Relaxed crystal structures

Y2O2(O2) (C2/m), relaxed in HSE06:
{"group": "C2/m", "cell": {"a": 6.767, "b": 3.703, "c": 6.173, "beta": 96.22}, "sites": [["Y", "4i", 0.1836, 0, 0.2288], ["O", "4i", 0.1472, 0, 0.8552], ["O", "4i", 0.4097, 0, 0.5528]]}

NdMoO4 (C2/c), relaxed in HSE06:
{"group": "C2/c", "cell": {"a": 7.113, "b": 11.353, "c": 5.109, "beta": 130.29}, "sites": [["Nd", "4e", 0, 0.1322, 0.25], ["Mo", "4e", 0, 0.5981, 0.25], ["O", "8f", 0.1383, 0.2979, 0.6422], ["O", "8f", 0.2358, 0.4657, 0.1903]]}

NdMoO4 (P21/c), relaxed in HSE06:
{"group": "P2_1/n", "cell": {"a": 6.991, "b": 11.175, "c": 4.923, "beta": 126.86}, "sites": [["Nd", "4e", -0.0232, 0.1365, 0.2844], ["Mo", "4e", 0.0314, 0.5821, 0.2268], ["O", "4e", 0.2597, 0.4618, 0.2224], ["O", "4e", 0.2251, 0.5357, 0.6937], ["O", "4e", 0.1477, 0.6933, 0.1106], ["O", "4e", 0.879, 0.6973, 0.3247]]}

Sc3MoO6 (R-3), relaxed in HSE06:
{"group": "R-3", "cell": {"a": 8.89, "c": 10.453}, "sites": [["Sc", "18f", 0.0411, 0.2662, 0.2073], ["Mo", "3a", 0, 0, 0], ["Mo", "3b", 0, 0, 0.5], ["O", "18f", 0.0223, 0.2173, 0.4007], ["O", "18f", 0.0272, 0.1875, 0.8687]]}

Sc3MoO6 (Ia-3), relaxed in HSE06:
{"group": "Ia-3", "cell": {"a": 9.832}, "sites": [["Mo", "8b", 0.25, 0.25, 0.25], ["Sc", "24d", 0.9654, 0, 0.25], ["O", "48e", 0.3922, 0.1521, 0.3807]]}

WMo2O6 (P42/mnm), relaxed in HSE06:
{"group": "P4_2/mnm", "cell": {"a": 4.833, "c": 8.872}, "sites": [["W", "2a", 0, 0, 0], ["Mo", "4e", 0, 0, 0.3451], ["O", "4f", 0.2803, 0.2803, 0], ["O", "8j", 0.3073, 0.3073, 0.3441]]}

WMo2O6 (P21/c), relaxed in HSE06:
{"group": "P2_1/c", "cell": {"a": 16.714, "b": 4.868, "c": 5.632, "beta": 120.79}, "sites": [["W", "4e", 0.0763, 0.9915, 0.0182], ["Mo", "4e", 0.4105, 0.9901, 0.0188], ["Mo", "4e", 0.7433, 0.9912, 0.0125], ["O", "4e", 0.0373, 0.2222, 0.2346], ["O", "4e", 0.3696, 0.2169, 0.2337], ["O", "4e", 0.7036, 0.2165, 0.2308], ["O", "4e", 0.1286, 0.7008, 0.3018], ["O", "4e", 0.4633, 0.6988, 0.3001], ["O", "4e", 0.7984, 0.698, 0.2959]]}

SmScO3 (Pnma), relaxed in HSE06:
{"group": "Pnma", "cell": {"a": 5.76, "b": 7.967, "c": 5.508}, "sites": [["Sm", "4c", 0.0592, 0.25, 0.4822], ["Sc", "4a", 0, 0, 0], ["O", "4c", 0.4532, 0.25, 0.617], ["O", "8d", 0.198, 0.5618, 0.6964]]}
